Relaxed structures: amorphous SiO2/HfO2 with an oxide layer of 75% Tc and 25% In

Each slab has the added oxide between SiO2 below and HfO2 above. Learned potentials melted, quenched and relaxed it. DFT then relaxed only its middle, for up to 12 steps.

A slab (Hf24In2O120Si24Tc6), relaxed in r2SCAN:
176
Lattice="10.5 0 0 0 10.5 0 0 0 32" pbc="T T F"
O 7.79 6.24 5.471
O 4.939 6.402 5.523
O 10.41 6.859 5.461
O 6.233 4.165 5.696
O 9.533 4.225 5.801
O 2.525 7.428 5.846
O 0.733 9.463 5.832
O 2.498 0.951 6.011
Si 6.339 5.727 6.026
O 10.414 1.648 6.117
O 7.831 2.153 6.093
Si 9.263 5.832 6.053
Si 0.988 7.881 6.181
O 5.089 1.95 6.255
Si 1.001 0.464 6.459
Si 9.294 2.764 6.527
Si 6.422 2.822 6.563
Si 3.802 6.824 6.638
Si 3.625 1.691 6.922
O 2.949 3.075 7.409
O 6.349 5.993 7.633
O 4.55 7.909 7.603
O 3.467 5.588 7.671
O 9.305 6.053 7.678
O 0.857 7.606 7.784
O 1.061 4.887 8.02
O 0.977 0.293 8.065
O 7.126 8.416 8.108
O 3.947 0.714 8.156
O 9.174 3.035 8.15
O 6.599 3.22 8.15
Si 2.572 4.368 8.283
Si 5.906 7.375 8.338
Si 0.24 6.236 8.414
O 9.079 9.995 8.796
O 6.504 0.295 8.901
Si 7.905 3.385 9.128
Si 7.565 9.588 9.127
Si 0.051 10.424 9.316
Si 4.971 0.547 9.364
O 2.681 3.955 9.861
O 8.075 4.827 9.921
O 5.665 7.169 9.92
O 0.316 6.41 9.995
O 10.381 1.224 10.248
O 0.779 9.285 10.207
O 4.455 9.772 10.209
O 4.881 1.845 10.321
O 7.775 2.338 10.357
O 7.435 9.006 10.648
Si 6.438 7.827 11.192
Si 2.349 3.749 11.456
Si 8.157 5.293 11.501
Si 0.523 6.208 11.586
Si 0.088 1.46 11.831
O 7.313 6.634 11.835
Si 1.159 9.138 11.78
Si 4.202 9.551 11.795
Si 4.771 1.936 11.937
O 1.189 2.666 11.877
O 1.793 5.228 11.929
Si 7.726 2.504 11.973
O 2.741 8.944 12.03
O 9.662 5.497 12.052
O 3.729 3.187 12.181
O 5.365 8.486 12.228
O 0.59 7.686 12.271
O 7.622 4.061 12.382
O 0.613 0.031 12.466
O 4.21 0.514 12.51
O 9.136 1.846 12.5
O 6.296 1.957 12.527
O 3.753 7.183 14.598
O 7.008 5.619 14.756
O 6.966 8.305 14.91
O 1.666 8.946 14.944
O 1.265 6.245 15.302
O 1.782 2.111 15.434
Tc 2.359 7.504 15.48
Tc 7.039 6.901 15.813
O 6.431 0.651 16.334
O 8.533 6.814 16.725
O 5.646 6.736 16.937
Tc 1.819 1.972 17.088
O 3.546 1.47 17.255
O 2.827 7.654 17.275
O 0.115 1.587 17.379
O 6.911 3.691 17.35
O 4.549 3.828 17.542
O 7.282 8.856 17.746
Tc 6.801 0.073 17.843
O 4.872 9.606 17.817
O 1.988 3.603 17.933
O 9.529 3.86 17.988
O 10.376 8.902 17.984
O 8.343 0.804 18.203
O 1.81 0.396 18.364
Hf 4.697 7.762 18.442
Tc 7.946 4.041 18.622
O 0.205 6.31 18.732
Hf 9 7.626 18.718
Hf 3.757 0.371 19.038
O 3.529 5.825 18.969
In 1.487 7.916 18.957
Hf 10.256 0.316 19.143
O 5.837 0.901 19.121
Tc 3.957 4.126 19.052
O 7.774 5.725 19.068
In 0.591 4.363 19.446
O 3.301 8.919 19.648
O 3.511 2.45 19.727
O 8.683 9.303 19.784
O 7.717 2.918 19.92
O 5.426 4.242 20.032
O 5.793 7.578 20.042
O 0.387 2.195 20.103
O 0.767 9.549 20.384
O 2.354 4.343 20.77
O 9.581 4.41 20.941
O 9.483 7.245 20.869
O 2.139 7.191 21.009
O 3.029 0.514 21.189
O 9.281 0.624 21.28
Hf 2.493 2.382 21.672
Hf 2.415 9.127 21.668
Hf 9.387 9.172 21.677
Hf 9.465 2.494 21.761
Hf 5.909 7.42 22
Hf 5.952 4.177 22.059
O 7.205 5.761 22.101
O 4.62 5.752 22.227
Hf 9.319 5.895 22.243
Hf 2.503 5.819 22.285
O 4.166 3.155 22.493
O 4.195 8.478 22.515
O 7.632 8.485 22.527
O 0.758 2.815 22.594
O 7.67 3.192 22.565
O 0.671 8.765 22.662
O 0.665 5.542 22.812
O 2.436 1.82 24.18
O 5.934 1.819 24.18
O 9.434 1.819 24.181
O 2.433 7.07 24.182
O 5.935 7.07 24.184
O 9.434 7.07 24.184
O 2.438 4.345 24.373
O 5.934 4.344 24.377
O 9.435 4.343 24.38
O 2.436 9.595 24.376
O 5.937 9.594 24.376
O 9.434 9.594 24.381
Hf 0.686 3.231 24.665
Hf 4.185 3.23 24.665
Hf 7.684 3.231 24.665
Hf 0.685 8.48 24.668
Hf 4.185 8.482 24.665
Hf 7.685 8.48 24.67
Hf 2.436 0.567 25.763
Hf 5.936 0.565 25.764
Hf 9.435 0.566 25.765
Hf 2.437 5.815 25.764
Hf 5.935 5.815 25.766
Hf 9.436 5.815 25.766
O 0.686 1.857 26.134
O 4.185 1.859 26.137
O 7.681 1.858 26.136
O 0.685 7.105 26.138
O 4.181 7.109 26.135
O 7.685 7.108 26.141
O 0.688 4.666 26.189
O 4.186 4.668 26.192
O 7.684 4.669 26.19
O 0.686 9.918 26.191
O 4.186 9.919 26.19
O 7.684 9.918 26.195

A slab (Hf24In2O120Si24Tc6), relaxed in r2SCAN:
176
Lattice="10.5 0 0 0 10.5 0 0 0 32" pbc="T T F"
O 7.074 5.351 5.485
O 8.519 3.264 5.556
O 4.987 6.878 5.645
O 9.658 9.838 5.677
O 0.181 1.954 5.825
O 0.359 4.674 5.837
O 10.15 7.222 5.848
O 5.812 2.971 5.923
O 2.232 6.563 5.915
O 7.643 7.976 5.926
O 3.707 4.437 5.96
Si 6.57 6.749 6.136
Si 9.993 3.36 6.248
Si 7.146 3.866 6.154
Si 3.713 6.039 6.308
Si 0.732 6.16 6.417
Si 9.18 8.419 6.353
Si 0.029 0.477 6.476
O 3.584 1.677 6.568
Si 4.358 3.107 6.657
O 1.559 10.446 6.685
Si 2.772 0.63 7.527
O 6.54 6.491 7.724
O 7.267 3.893 7.778
O 9.779 0.637 7.921
O 9.819 3.483 7.859
O 3.912 6.239 7.912
O 0.684 6.24 8.047
O 9.44 8.628 7.971
O 3.672 9.899 8.128
O 4.418 3.445 8.227
Si 8.556 4.02 8.733
Si 5.299 6.483 8.736
O 2.139 1.494 8.755
Si 9.726 9.904 8.997
O 8.817 5.601 9.056
O 5.294 7.993 9.288
Si 10.291 6.21 9.39
Si 4.16 9.126 9.468
Si 4.456 3.95 9.741
O 5.43 5.273 9.813
O 0.612 10.198 9.896
O 8.338 3.105 10.045
O 8.46 9.994 10.001
Si 1.385 1.152 10.153
O 10.277 7.618 10.237
O 2.983 8.336 10.281
O 3.04 4.437 10.411
O 4.841 10.235 10.418
O 0.377 5.146 10.461
O 0.219 2.173 10.578
O 4.881 2.656 10.624
Si 9.283 2.528 11.233
O 2.548 1.335 11.298
Si 8.3 10.141 11.622
Si 3.922 2.097 11.83
Si 3.004 7.905 11.861
Si 10.402 7.88 11.864
O 8.66 1.208 11.953
Si 2.896 4.773 12.014
Si 0.01 5.009 12.043
Si 5.178 10.051 11.997
O 6.785 9.797 12.119
O 3.386 6.337 12.165
O 9.506 3.761 12.277
O 1.45 8.169 12.326
O 9.39 9.089 12.259
O 9.944 6.456 12.546
O 4.188 8.841 12.535
O 4.746 0.973 12.674
O 3.639 3.469 12.704
O 1.44 4.7 12.712
O 8.108 10.475 14.693
O 8.585 2.693 14.861
O 6.175 8.018 14.971
O 2.602 7.972 15.488
O 0.063 0.904 15.562
Tc 8.898 1.192 15.552
O 0.016 8.447 15.927
O 5.262 3.235 16.082
O 2.867 4.383 16.12
O 7.605 5.2 16.297
Tc 5.803 8.12 16.593
Tc 1.47 8.177 16.694
O 4.705 9.484 16.867
Tc 3.863 3.363 16.986
O 5.05 6.692 17.067
O 3.025 1.821 17.157
O 8.281 1.205 17.255
O 7.267 8.35 17.514
O 1.482 6.653 17.621
O 9.584 3.819 17.688
O 2.079 9.553 17.683
Tc 8.125 4.777 17.821
O 5.388 1.466 18.201
Hf 3.926 0.208 18.377
O 1.483 3.848 18.51
O 0.57 1.382 18.551
O 6.986 3.745 18.6
O 4.187 4.111 18.579
O 8.331 6.211 18.761
O 10.329 8.346 18.752
Hf 7.21 1.511 18.941
Tc 0.287 2.926 19.267
In 8.352 8.393 19.428
Hf 0.893 6.613 19.613
O 4.857 9.709 19.746
In 0.971 9.899 19.672
O 7.422 10.209 19.651
O 9.046 2.225 19.915
O 10.255 4.814 20.049
O 2.636 0.654 20.065
O 5.466 6.444 20.139
O 1.986 8.19 20.314
Hf 4.291 4.833 20.501
O 2.561 5.879 20.539
O 6.262 1.657 20.811
O 0.875 2.629 20.92
O 9.838 7.097 21.015
O 9.861 10.044 21.068
Hf 5.937 9.981 21.309
O 3.664 3.179 21.489
O 7.361 8.39 21.46
O 6.091 4.459 21.554
Hf 2.828 1.53 21.924
Hf 9.641 1.463 21.916
Hf 9.673 5.107 21.938
Hf 6.143 6.74 21.934
Hf 2.878 7.445 22.06
O 4.692 8.39 22.067
O 8.609 3.293 22.215
Hf 6.647 2.793 22.315
Hf 9.831 8.493 22.439
O 4.499 0.585 22.532
O 7.919 0.655 22.609
O 0.961 0.87 22.634
O 4.279 5.911 22.558
O 8.003 5.981 22.624
O 0.893 5.648 22.652
O 1.168 8.505 22.694
O 2.715 1.911 24.216
O 6.22 1.908 24.216
O 9.718 1.911 24.219
O 2.715 7.162 24.218
O 6.22 7.159 24.213
O 9.721 7.159 24.213
O 2.719 4.633 24.413
O 6.218 4.631 24.406
O 9.719 4.631 24.415
O 2.717 9.884 24.415
O 6.219 9.88 24.409
O 9.718 9.883 24.41
Hf 0.967 0.498 24.702
Hf 4.469 0.496 24.698
Hf 7.969 0.498 24.7
Hf 0.969 5.748 24.702
Hf 4.469 5.747 24.697
Hf 7.969 5.746 24.696
Hf 2.718 3.16 25.802
Hf 6.218 3.16 25.799
Hf 9.718 3.16 25.806
Hf 2.717 8.41 25.803
Hf 6.219 8.409 25.799
Hf 9.717 8.409 25.799
O 0.968 1.865 26.177
O 4.468 1.864 26.171
O 7.969 1.865 26.175
O 0.969 4.308 26.229
O 4.469 4.306 26.224
O 7.965 4.308 26.226
O 0.966 7.115 26.176
O 4.47 7.113 26.172
O 7.97 7.115 26.169
O 0.965 9.558 26.227
O 4.469 9.555 26.226
O 7.967 9.557 26.227

A slab (Hf24In2O120Si24Tc6), relaxed in r2SCAN:
176
Lattice="10.5 0 0 0 10.5 0 0 0 31" pbc="T T F"
O 1.726 0.815 5.038
O 8.563 4.352 5.092
O 4.494 1.259 5.237
O 8.873 7.211 5.171
O 9.904 9.843 5.159
O 7.326 1.817 5.362
O 9.898 2.016 5.396
O 2.766 3.223 5.419
O 5.592 3.574 5.643
Si 0.227 0.651 5.7
Si 2.967 1.622 5.73
Si 8.208 5.837 5.748
O 6.58 5.995 5.7
Si 8.563 2.838 5.777
Si 5.797 2.002 5.905
O 1.761 5.754 5.924
Si 9.53 8.482 5.987
Si 2.728 4.519 6.373
Si 5.654 4.928 6.509
O 0.451 7.987 6.541
O 4.114 5.325 6.634
Si 1.43 6.865 7.075
O 8.553 8.902 7.2
O 0.432 0.506 7.316
O 2.876 1.287 7.325
O 8.64 5.703 7.319
O 8.455 3.114 7.391
O 5.712 1.647 7.476
O 2.737 7.598 7.705
O 2.188 3.916 7.788
O 6.353 4.644 7.955
Si 7.969 4.474 8.165
Si 1.719 0.686 8.3
O 0.811 6.047 8.327
O 6.681 10.021 8.618
Si 8.082 9.222 8.698
Si 6.027 0.957 8.902
O 2.206 9.806 8.91
Si 1.683 4.85 9.031
Si 2.83 8.375 9.1
O 7.758 7.801 9.462
O 9.26 9.958 9.494
O 1.273 1.54 9.592
O 4.626 0.818 9.714
O 8.432 4.392 9.674
O 4.323 8.341 9.685
O 7.039 1.723 9.944
O 2.932 5.504 9.903
O 0.77 4.176 10.165
O 1.827 7.776 10.319
In 10.34 9.012 10.907
Si 2.581 6.518 11.14
Si 7.588 7.539 11.063
Si 1.406 1.288 11.207
Si 8.144 4.663 11.237
Si 4.279 0.868 11.31
O 7.245 5.981 11.336
Si 4.691 8.424 11.289
O 6.257 8.335 11.545
O 2.928 1.673 11.57
Si 6.991 1.898 11.566
Si 0.572 4.554 11.739
O 1.074 10.313 11.694
O 8.928 7.962 11.847
O 7.425 3.401 11.915
O 3.834 7.171 11.909
O 4.164 9.841 11.852
O 5.466 1.667 12.045
O 9.541 4.908 12.003
O 0.364 2.27 12.068
O 1.499 5.848 12.114
O 7.863 0.831 12.447
O 1.142 3.361 12.703
O 5.589 5.478 13.518
Si 7.62 0.285 13.969
O 3.821 1.526 14.301
O 6.876 9.391 14.262
O 7.798 6.958 14.567
O 6.64 1.42 14.732
O 8.973 10.499 14.83
Tc 6.486 5.828 14.886
Tc 4.981 1.399 15.489
O 7.12 4.393 15.488
Hf 8.315 8.789 15.637
O 10.089 7.439 15.722
O 5.475 6.642 16.058
O 4.936 2.789 16.405
O 4.597 0.028 16.494
O 10.263 4.852 16.805
O 2.239 1.27 17.018
Tc 9.804 6.423 17.108
O 6.915 9.093 17.137
O 2.61 3.993 17.384
O 8.074 6.532 17.377
O 9.314 9.309 17.529
O 7.889 1.321 17.673
O 1.758 8.974 17.742
Hf 5.985 7.285 18.069
Tc 2.285 2.566 18.19
Hf 3.243 10.095 18.272
Tc 7.834 10.331 18.375
O 0.166 7.011 18.48
O 4.518 8.537 18.647
O 3.962 1.567 18.68
O 0.685 2.629 18.675
O 5.113 5.66 18.69
Hf 0.288 9.191 19.056
O 1.524 0.208 19.546
O 6.515 0.055 19.715
O 6.87 7.654 19.756
O 8.952 10.113 19.908
O 0.648 4.6 19.989
O 2.946 3.256 20.091
O 8.558 3.578 20.241
O 3.056 6.795 20.24
Hf 4.229 5.105 20.354
O 9.052 6.477 20.413
O 3.739 10.205 20.455
Hf 4.531 1.7 20.645
O 5.558 3.519 20.746
Tc 9.637 4.869 20.803
Hf 4.52 8.257 20.776
O 0.809 8.65 20.994
O 5.377 6.344 21.436
Hf 7.485 10.286 21.631
Hf 1.893 10.378 21.61
Hf 7.298 7.049 21.69
O 0.764 1.548 21.776
Hf 7.222 3.067 21.843
Hf 1.683 3.265 21.813
In 1.711 6.864 21.809
O 6.043 1.331 21.878
O 6.037 8.817 21.929
O 8.464 1.544 22.24
O 3.226 1.674 22.184
O 3.01 4.924 22.188
O 8.061 5.043 22.239
O 0.207 4.927 22.312
O 3.126 8.581 22.272
O 8.515 8.582 22.256
O 1.956 3.305 23.89
O 7.206 3.305 23.896
O 1.954 6.806 23.891
O 7.204 6.807 23.896
O 1.953 10.304 23.891
O 7.202 10.306 23.897
O 4.485 3.306 24.089
O 9.733 3.306 24.093
O 4.482 6.805 24.09
O 9.731 6.809 24.094
O 4.481 10.306 24.09
O 9.731 10.306 24.093
Hf 3.37 1.556 24.374
Hf 8.62 1.557 24.382
Hf 3.372 5.054 24.375
Hf 8.621 5.056 24.38
Hf 3.369 8.555 24.375
Hf 8.618 8.557 24.383
Hf 0.708 3.305 25.478
Hf 5.956 3.304 25.48
Hf 0.707 6.806 25.477
Hf 5.954 6.804 25.48
Hf 0.707 10.305 25.478
Hf 5.953 10.305 25.481
O 2.002 1.556 25.845
O 2.003 5.053 25.845
O 2.002 8.556 25.848
O 4.809 1.556 25.903
O 7.251 1.555 25.853
O 10.062 1.557 25.906
O 4.81 5.055 25.904
O 7.251 5.055 25.85
O 10.063 5.058 25.905
O 4.809 8.555 25.902
O 7.25 8.555 25.855
O 10.062 8.558 25.906

A slab (Hf24In2O120Si24Tc6), relaxed in r2SCAN:
176
Lattice="10.5 0 0 0 10.5 0 0 0 31" pbc="T T F"
O 9.453 1.031 5.029
O 2.692 1.472 5.042
O 0.976 9.902 5.021
O 9.105 8.671 5.228
O 3.424 9.337 5.214
O 3.265 4.152 5.264
O 4.354 6.725 5.287
O 8.498 3.562 5.411
Si 9.963 10.041 5.541
Si 2.359 10.477 5.636
O 0.69 3.065 5.66
O 5.934 4.643 5.699
Si 9.647 2.476 5.824
Si 2.338 2.895 5.792
O 8.193 6.123 5.755
Si 4.397 5.188 5.902
Si 4.208 8.184 6.034
Si 7.524 4.675 6.139
O 5.645 8.907 6.313
Si 8.807 7.499 6.361
O 10.143 7.243 7.224
O 9.979 10.101 7.163
O 2.252 0.192 7.268
O 2.799 2.696 7.348
O 9.347 2.107 7.387
O 3.351 7.867 7.388
O 7.481 0.161 7.515
O 3.961 5.355 7.471
O 7.769 8.031 7.468
Si 6.704 9.219 7.498
O 7.533 4.379 7.726
Si 9.003 0.622 7.944
Si 2.952 1.328 8.213
Si 3.072 6.487 8.223
O 1.5 6.109 8.356
O 4.458 0.77 8.477
Si 0.122 6.89 8.673
O 5.836 9.03 8.838
Si 7.465 3.962 9.298
O 9.344 0.612 9.493
O 9.796 5.764 9.456
O 10.393 8.234 9.54
O 2.229 1.449 9.633
O 6.667 2.578 9.647
Si 4.938 10.137 9.574
O 3.45 6.849 9.784
O 8.927 3.523 9.892
O 1.137 3.801 9.959
O 6.799 5.173 10.155
Si 10.194 4.433 10.266
O 3.695 9.426 10.317
O 5.951 0.266 10.663
Si 1.75 2.512 10.742
Si 3.154 7.998 10.924
Si 6.689 1.653 11
Si 9.625 0.852 11.064
Si 0.019 8.435 11.145
O 1.584 8.159 11.335
O 0.408 1.818 11.415
O 8.183 1.388 11.626
O 3.062 2.975 11.6
O 10.015 9.884 11.641
Si 6.407 5.654 11.677
O 10.243 4.802 11.85
O 6.291 7.236 11.871
O 9.585 7.371 11.963
O 5.732 2.329 12.114
O 5.09 4.797 12.152
O 3.747 7.692 12.364
Si 4.45 3.318 12.456
Si 9.291 5.895 12.529
O 7.783 5.338 12.57
In 5.367 8.385 13.312
O 4.163 2.955 13.987
O 5.927 10.137 14.019
O 9.819 5.978 14.116
O 0.961 0.928 14.298
O 1.821 8.88 14.523
In 5.284 1.399 14.665
O 4.869 7.315 15.124
Tc 1.713 10.351 15.33
O 3.307 0.455 15.637
O 2.473 5.892 15.621
O 7.501 6.497 15.623
Tc 9.156 6.741 15.603
O 9.477 8.449 15.694
O 6.74 2.307 15.818
Tc 3.73 6.756 16.341
O 3.399 3.279 16.671
O 0.642 10.205 16.761
O 9.848 6.006 16.953
O 3.051 8.095 17.147
O 8.888 0.728 17.189
Hf 7.469 2.191 17.535
O 4.523 5.72 17.484
O 7.867 8.81 17.585
Tc 9.359 9.545 17.646
O 1.026 4.022 17.821
Tc 2.483 3.054 18.033
O 8.359 3.973 18.007
O 2.132 1.404 18.075
O 10.475 8.245 18.135
O 5.971 1.081 18.206
O 5.456 7.916 18.579
Hf 9.865 4.209 19.196
O 3.603 3.462 19.402
O 9.319 10.016 19.475
O 9.103 2.218 19.649
O 9.552 6.173 19.768
O 1.717 6.371 19.859
O 1.091 2.78 20.049
O 6.429 2.778 20.028
O 6.763 6.205 20.029
O 6.746 9.506 20.049
O 4.286 9.555 19.965
Hf 5.557 0.718 20.051
O 4.36 6.305 20.106
Hf 0.383 7.75 20.099
O 1.327 9.734 20.08
Tc 5.388 7.911 20.231
Hf 0.168 0.976 20.32
Hf 5.497 4.577 20.322
O 3.849 1.198 21.112
O 9.145 4.267 21.208
Hf 7.991 2.614 21.405
Hf 2.619 2.88 21.446
Hf 8.22 6.156 21.381
Hf 2.817 9.784 21.419
Hf 2.805 6.178 21.486
O 9.295 7.997 21.482
Hf 8.117 9.64 21.492
O 4.063 4.372 21.686
O 4.065 8.021 21.686
O 6.711 0.888 21.84
O 9.278 0.854 21.76
O 1.487 1.01 21.943
O 6.759 4.47 21.938
O 1.531 7.939 21.918
O 6.709 7.909 21.881
O 1.545 4.554 21.987
O 2.647 2.714 23.574
O 7.898 2.713 23.575
O 2.647 6.208 23.572
O 7.896 6.21 23.576
O 2.646 9.713 23.569
O 7.895 9.711 23.574
O 0.119 2.717 23.77
O 5.369 2.709 23.763
O 0.117 6.212 23.768
O 5.369 6.206 23.768
O 0.118 9.713 23.77
O 5.368 9.707 23.766
Hf 1.234 0.964 24.056
Hf 6.484 0.959 24.056
Hf 1.237 4.465 24.058
Hf 6.487 4.458 24.056
Hf 1.232 7.962 24.053
Hf 6.483 7.958 24.057
Hf 3.901 2.708 25.157
Hf 9.15 2.713 25.161
Hf 3.898 6.206 25.157
Hf 9.149 6.21 25.16
Hf 3.896 9.707 25.154
Hf 9.146 9.711 25.16
O 2.603 0.959 25.529
O 7.853 0.962 25.532
O 2.606 4.462 25.533
O 7.855 4.462 25.533
O 2.602 7.963 25.525
O 7.851 7.964 25.532
O 5.045 0.958 25.579
O 10.295 0.963 25.581
O 5.048 4.455 25.582
O 10.298 4.464 25.586
O 5.043 7.956 25.581
O 10.294 7.96 25.582

A slab (Hf24In2O120Si24Tc6), relaxed in r2SCAN:
176
Lattice="10.5 0 0 0 10.5 0 0 0 32" pbc="T T F"
O 9.097 1.572 5.371
O 8.231 4.339 5.459
O 7.171 6.848 5.461
O 8.261 9.441 5.516
O 0.413 10.182 5.76
Si 9.341 0.075 6.022
O 5.529 4.785 6.131
Si 7.1 5.345 6.141
Si 7.196 8.347 6.148
O 3.192 10.084 6.112
Si 8.939 3.014 6.162
O 5.653 8.899 6.166
O 5.599 0.946 6.345
O 2.897 3.779 6.584
O 10.487 3.394 6.673
Si 4.717 10.113 6.731
Si 1.708 10.411 6.743
O 1.726 1.472 7.182
O 7.702 2.66 7.186
Si 1.526 3.075 7.247
Si 4.393 4.19 7.189
Si 6.295 1.896 7.483
O 9.164 0.213 7.639
O 7.541 5.536 7.701
O 7.702 8.119 7.678
O 5.116 2.912 7.885
O 1.435 9.415 8
O 4.487 10.1 8.341
O 4.138 5.215 8.422
Si 7.386 6.855 8.644
O 6.744 0.899 8.675
O 1.603 3.578 8.78
Si 8.28 0.438 8.96
O 5.848 6.997 9.143
O 3.55 7.748 9.227
Si 4.407 6.401 9.453
Si 4.117 9.232 9.642
Si 1.356 9.45 9.641
O 8.954 1.657 9.808
O 8.309 6.656 9.931
O 8.028 9.641 9.904
O 0.815 8.001 10.12
O 0.407 0.123 10.194
O 2.789 9.865 10.296
Si 1.58 3.832 10.376
O 5.378 9.25 10.642
O 1.091 5.365 10.664
Si 10.179 1.404 10.836
O 0.579 2.723 11.015
O 3.059 3.612 11.041
O 4.25 5.913 10.971
Si 6.911 9.453 11.082
Si 0.768 6.855 11.258
Si 8.258 6.831 11.549
Si 3.93 4.65 11.947
O 7.466 8.194 11.924
O 6.956 0.27 12.015
O 9.81 6.858 11.967
O 9.55 0.98 12.279
O 7.481 5.644 12.303
O 1.833 7.249 12.422
O 5.351 4.207 12.597
Si 8.104 0.826 12.973
O 2.998 5.068 13.195
Si 6.322 5.279 13.394
O 7.596 2.256 13.537
O 9.876 3.583 13.734
Si 2.24 6.382 13.729
O 5.542 6.473 14.068
O 0.76 5.774 14.284
O 8.233 10.363 14.281
O 0.25 9.118 14.441
O 7.14 4.523 14.643
Tc 8.532 3.34 14.698
O 8.533 7.593 14.851
O 2.821 7.047 15.037
Tc 9.229 9.101 15.127
O 8.841 2.268 15.938
In 4.654 6.729 15.927
O 9.494 4.823 16.014
Tc 0.437 5.728 16.061
O 5.923 2.39 16.298
O 0.15 7.31 16.669
O 4.604 4.812 16.776
O 9.292 9.474 16.787
O 2.349 9.826 16.766
O 1.626 4.931 16.894
O 3.284 2.364 17
O 5.302 8.09 17.193
Tc 4.754 3.123 17.277
O 7.81 4.436 17.835
O 7.737 7.528 18.006
O 2.576 7.441 18.069
O 10.227 2.992 18.163
Tc 2.27 9.091 18.27
Si 6.206 7.801 18.522
Hf 9.518 7.874 18.609
O 7.792 1.841 18.652
Tc 8.645 3.276 18.745
O 5.181 2.908 18.936
O 0.578 9.369 18.924
O 10.294 6.179 19.067
O 5.742 6.48 19.323
O 3.443 9.745 19.294
O 6.245 9.079 19.514
O 8.97 3.784 20.46
O 9.288 8.156 20.567
O 9.375 0.904 20.884
O 4.067 1.029 20.892
O 3.939 4.392 20.865
O 1.348 0.948 20.967
O 6.56 1.044 20.996
O 6.512 4.327 20.982
O 1.081 4.369 20.999
O 1.412 7.923 21.012
Hf 0.223 6.228 21.067
Hf 5.246 9.85 21.072
Hf 5.227 2.683 21.239
Hf 5.191 5.968 21.169
O 4.433 7.899 21.175
Hf 0.079 2.55 21.331
Hf 0.121 9.745 21.261
O 9.095 6 22.186
Hf 7.953 0.877 22.405
Hf 7.865 4.342 22.431
Hf 2.742 0.943 22.468
Hf 2.625 4.418 22.454
Hf 2.839 7.917 22.495
In 8.008 7.896 22.478
O 9.116 2.689 22.716
O 3.788 6.087 22.746
O 6.576 9.59 22.703
O 3.827 9.736 22.686
O 9.173 9.664 22.678
O 3.828 2.71 22.751
O 6.58 6.212 22.771
O 1.304 2.64 22.931
O 6.547 2.675 22.93
O 1.3 6.16 22.896
O 1.329 9.695 22.907
O 2.448 0.91 24.566
O 7.7 0.918 24.573
O 2.45 4.414 24.567
O 7.7 4.408 24.573
O 2.449 7.912 24.571
O 7.699 7.912 24.572
O 5.172 0.913 24.762
O 10.421 0.912 24.762
O 5.172 4.411 24.765
O 10.422 4.413 24.764
O 5.173 7.911 24.766
O 10.421 7.913 24.765
Hf 1.036 2.663 25.048
Hf 6.289 2.662 25.058
Hf 1.037 6.163 25.053
Hf 6.286 6.161 25.055
Hf 1.037 9.662 25.052
Hf 6.287 9.664 25.053
Hf 3.7 0.911 26.151
Hf 8.953 0.912 26.156
Hf 3.7 4.41 26.154
Hf 8.952 4.411 26.157
Hf 3.701 7.911 26.155
Hf 8.951 7.912 26.156
O 2.406 2.663 26.521
O 7.657 2.665 26.535
O 2.406 6.162 26.529
O 7.657 6.163 26.528
O 2.406 9.666 26.526
O 7.657 9.666 26.526
O 4.848 2.66 26.58
O 10.1 2.661 26.577
O 4.848 6.16 26.58
O 10.099 6.162 26.579
O 4.847 9.662 26.577
O 10.099 9.662 26.579
